Relaxed structures: Fm-3m TiN(100) on P6/mmm ZrB2(10-11)

8 cells of TiN(100) on 5 of ZrB2(10-11), with [03-1] along [1-10-1]; the film is strained by +1.8% and −2.8% in the plane and +0.4% along its normal. The learned potential PET-MAD placed the film on the substrate, for up to three pairs of terminations. DFT then relaxed up to 6 Å on each side of the interface, with the rest of the substrate held and the rest of the film rigid, and the same atoms of each slab alone.

The interface (60 B, 48 N, 48 Ti and 30 Zr atoms), relaxed in r2SCAN+rVV10:
186
Lattice="-4.7469 -4.4825 0 6.3291 -8.965 0 0 0 38.4" pbc="T T F"
B 1.584 -10.978 7.104
B -3.163 -6.495 7.104
B 0.002 -6.495 7.104
B 3.166 -6.495 7.104
B -1.581 -2.013 7.104
Zr -1.582 -8.394 7.351
Zr 1.583 -8.394 7.351
Zr 4.747 -8.394 7.351
Zr -3.164 -3.911 7.351
Zr 0 -3.911 7.351
B 0.002 -10.367 7.581
B 3.166 -10.367 7.581
B -1.58 -5.885 7.581
B 1.584 -5.885 7.581
B 0.002 -1.402 7.581
B 0.001 -9.221 9.13
B 3.165 -9.221 9.13
B -1.582 -4.738 9.13
B 1.583 -4.738 9.13
B 0.001 -0.256 9.13
Zr 1.582 -11.183 9.526
Zr -3.165 -6.7 9.526
Zr 0 -6.7 9.526
Zr 3.164 -6.7 9.526
Zr -1.583 -2.218 9.526
B -1.583 -8.658 9.835
B 1.582 -8.658 9.835
B 4.747 -8.658 9.835
B -3.165 -4.175 9.835
B 0 -4.175 9.835
B -1.582 -7.543 11.305
B 1.583 -7.543 11.305
B 4.747 -7.543 11.305
B -3.164 -3.06 11.305
B 0 -3.06 11.305
Zr 0 -9.498 11.659
Zr 3.165 -9.498 11.659
Zr -1.582 -5.016 11.659
Zr 1.583 -5.016 11.659
Zr 0 -0.533 11.659
B 1.582 -11.471 12.017
B 0 -6.989 12.017
B 3.165 -6.989 12.017
B -1.582 -2.506 12.017
B 1.582 -2.506 12.017
B 1.582 -10.354 13.462
B 4.747 -10.354 13.462
B -3.165 -5.872 13.462
B 0 -5.872 13.462
B 3.165 -5.872 13.462
Zr -1.582 -7.838 13.828
Zr 1.584 -7.837 13.826
Zr 4.748 -7.837 13.827
Zr -3.165 -3.353 13.824
Zr 0.003 -3.355 13.823
B 0.005 -9.789 14.181
B 3.164 -9.787 14.182
B -1.579 -5.302 14.176
B 1.587 -5.304 14.18
B 0.005 -0.821 14.18
B 1.588 -13.158 15.644
B 1.589 -4.191 15.647
B 0.002 -8.68 15.655
B 3.165 -8.676 15.653
B -1.581 -4.192 15.651
Zr 1.581 -10.63 15.994
Zr 3.159 -6.152 15.981
Zr -3.16 -6.145 15.984
Zr 0.002 -6.146 15.972
Zr -1.579 -1.66 15.977
B -1.569 -8.104 16.367
B 1.578 -8.116 16.371
B 4.76 -8.113 16.362
B -3.159 -3.622 16.363
B 0.009 -3.627 16.355
B 3.163 -11.448 17.833
B 1.558 -6.965 17.816
B 4.77 -6.989 17.835
B 0.008 -2.479 17.806
B -1.557 -6.969 17.851
Zr 0 -8.992 18.186
Zr 3.185 -8.868 18.231
Zr -4.73 -4.493 18.205
Zr -1.533 -4.369 18.185
Zr 1.598 -4.444 18.226
B 3.154 -6.401 18.328
B 1.587 -10.889 18.442
B -3.153 -6.407 18.352
B -0.011 -6.338 18.408
B -1.598 -1.859 18.353
Ti 0.701 -2.465 20.327
Ti 0.507 -11.918 20.452
Ti 2.529 -6.45 20.467
N 3.412 -8.442 20.605
N 1.633 -4.45 20.602
N -0.134 -0.501 20.634
Ti 4.353 -10.379 20.66
N -0.342 -9.996 20.707
N -1.148 -3.44 20.661
Ti 1.566 -9.312 20.792
Ti -1.27 -8.027 20.797
N 0.659 -7.298 20.815
N -2.123 -6.161 20.84
Ti -0.201 -5.35 20.75
Ti -3.045 -4.191 20.839
N 2.462 -11.224 20.853
Ti 2.422 -11.2 22.845
N 4.309 -10.36 22.794
Ti -0.351 -10.093 22.812
N 1.546 -9.238 22.826
Ti 3.437 -8.385 22.79
N -1.227 -8.116 22.813
N 5.295 -7.557 22.773
Ti 0.676 -7.273 22.838
N 2.533 -6.431 22.77
Ti -2.14 -6.164 22.846
N -0.243 -5.32 22.828
Ti 1.629 -4.467 22.811
N -3.005 -4.191 22.834
Ti -1.104 -3.345 22.812
N 0.742 -2.514 22.796
Ti -0.157 -0.552 22.819
Ti 4.328 -10.354 24.915
N -0.338 -10.079 24.947
Ti 1.55 -9.243 24.92
N 3.426 -8.395 24.933
Ti -1.24 -8.116 24.911
Ti 5.29 -7.556 24.942
Ti 2.545 -6.439 24.94
Ti -0.221 -5.315 24.919
N 1.643 -4.474 24.944
Ti -3.016 -4.198 24.916
N -1.123 -3.354 24.946
N -0.142 -0.551 24.947
N 2.433 -11.199 24.967
N 0.66 -7.279 24.963
N -2.12 -6.155 24.972
Ti 0.747 -2.511 24.953
N 4.314 -10.36 27.046
N 1.545 -9.239 27.046
N -1.224 -8.119 27.046
N 5.303 -7.559 27.046
N 2.534 -6.438 27.046
N -0.235 -5.317 27.046
N -3.004 -4.197 27.046
N 0.754 -2.516 27.046
Ti 2.434 -11.198 27.076
Ti -0.335 -10.077 27.076
Ti 3.423 -8.396 27.076
Ti 0.654 -7.276 27.076
Ti -2.115 -6.155 27.076
Ti 1.643 -4.474 27.076
Ti -1.126 -3.354 27.076
Ti -0.137 -0.552 27.076
N 2.435 -11.201 29.181
Ti 4.312 -10.36 29.161
N -0.334 -10.081 29.181
Ti 1.543 -9.239 29.161
N 3.424 -8.399 29.181
Ti -1.226 -8.119 29.161
Ti 5.301 -7.559 29.161
N 0.655 -7.279 29.181
Ti 2.532 -6.438 29.161
N -2.115 -6.158 29.181
Ti -0.237 -5.317 29.161
N 1.644 -4.477 29.181
Ti -3.006 -4.197 29.161
N -1.125 -3.357 29.181
Ti 0.752 -2.516 29.161
N -0.137 -0.555 29.181
Ti 2.434 -11.201 31.168
Ti -0.335 -10.08 31.168
Ti 3.424 -8.399 31.168
Ti 0.655 -7.279 31.168
Ti -2.115 -6.158 31.168
Ti 1.643 -4.477 31.168
Ti -1.126 -3.357 31.168
Ti -0.137 -0.555 31.168
N 4.314 -10.358 31.358
N 1.545 -9.238 31.358
N -1.224 -8.117 31.358
N 5.303 -7.557 31.358
N 2.534 -6.436 31.358
N -0.235 -5.316 31.358
N -3.005 -4.195 31.358
N 0.753 -2.514 31.358

The strained slab of Fm-3m TiN(100) alone (48 N and 48 Ti atoms), relaxed in r2SCAN+rVV10:
96
Lattice="-4.7469 -4.4825 0 6.3291 -8.965 0 0 0 24" pbc="T T F"
N 2.449 -11.208 6.658
N -0.32 -10.088 6.658
N 3.438 -8.407 6.658
N 0.669 -7.286 6.658
N -2.1 -6.166 6.658
N 1.658 -4.485 6.658
N -1.111 -3.364 6.658
N -0.123 -0.562 6.658
Ti 4.328 -10.368 6.837
Ti 1.559 -9.247 6.837
Ti -1.21 -8.127 6.837
Ti 5.317 -7.566 6.837
Ti 2.548 -6.446 6.837
Ti -0.221 -5.325 6.837
Ti -2.99 -4.205 6.837
Ti 0.768 -2.523 6.837
Ti 2.449 -11.208 8.849
N 4.328 -10.368 8.813
Ti -0.32 -10.088 8.849
N 1.559 -9.247 8.813
Ti 3.438 -8.407 8.849
N -1.21 -8.127 8.813
N 5.317 -7.566 8.813
Ti 0.669 -7.286 8.849
N 2.548 -6.446 8.813
Ti -2.1 -6.166 8.849
N -0.221 -5.325 8.813
Ti 1.658 -4.484 8.849
N -2.99 -4.205 8.813
Ti -1.111 -3.364 8.849
N 0.768 -2.523 8.813
Ti -0.122 -0.562 8.849
Ti 4.328 -10.368 10.904
Ti 1.559 -9.248 10.904
Ti -1.21 -8.127 10.904
Ti 5.317 -7.567 10.904
Ti 2.548 -6.446 10.904
Ti -0.221 -5.325 10.904
Ti -2.99 -4.205 10.904
Ti 0.768 -2.524 10.904
N 2.449 -11.209 10.969
N -0.32 -10.088 10.969
N 3.438 -8.407 10.969
N 0.669 -7.286 10.969
N -2.1 -6.166 10.969
N 1.658 -4.485 10.969
N -1.111 -3.364 10.969
N -0.122 -0.563 10.969
N 4.329 -10.369 13.045
N 1.56 -9.248 13.045
N -1.209 -8.128 13.045
N 5.318 -7.567 13.045
N 2.549 -6.447 13.045
N -0.22 -5.326 13.045
N -2.989 -4.206 13.045
N 0.769 -2.525 13.045
Ti 2.449 -11.207 13.075
Ti -0.32 -10.086 13.075
Ti 3.438 -8.405 13.075
Ti 0.669 -7.285 13.075
Ti -2.1 -6.164 13.075
Ti 1.658 -4.483 13.075
Ti -1.111 -3.363 13.075
Ti -0.122 -0.561 13.075
N 2.45 -11.21 15.181
Ti 4.327 -10.369 15.16
N -0.319 -10.089 15.181
Ti 1.558 -9.248 15.16
N 3.438 -8.409 15.181
Ti -1.211 -8.128 15.16
Ti 5.316 -7.567 15.16
N 0.669 -7.288 15.181
Ti 2.547 -6.447 15.16
N -2.1 -6.167 15.181
Ti -0.222 -5.326 15.16
N 1.658 -4.486 15.181
Ti -2.991 -4.206 15.16
N -1.111 -3.366 15.181
Ti 0.767 -2.525 15.16
N -0.122 -0.564 15.181
Ti 2.449 -11.21 17.167
Ti -0.32 -10.089 17.167
Ti 3.438 -8.408 17.167
Ti 0.669 -7.288 17.167
Ti -2.1 -6.167 17.167
Ti 1.658 -4.486 17.167
Ti -1.111 -3.366 17.167
Ti -0.122 -0.564 17.167
N 4.329 -10.367 17.358
N 1.56 -9.247 17.358
N -1.21 -8.126 17.358
N 5.317 -7.566 17.358
N 2.548 -6.445 17.358
N -0.221 -5.325 17.358
N -2.99 -4.204 17.358
N 0.768 -2.523 17.358
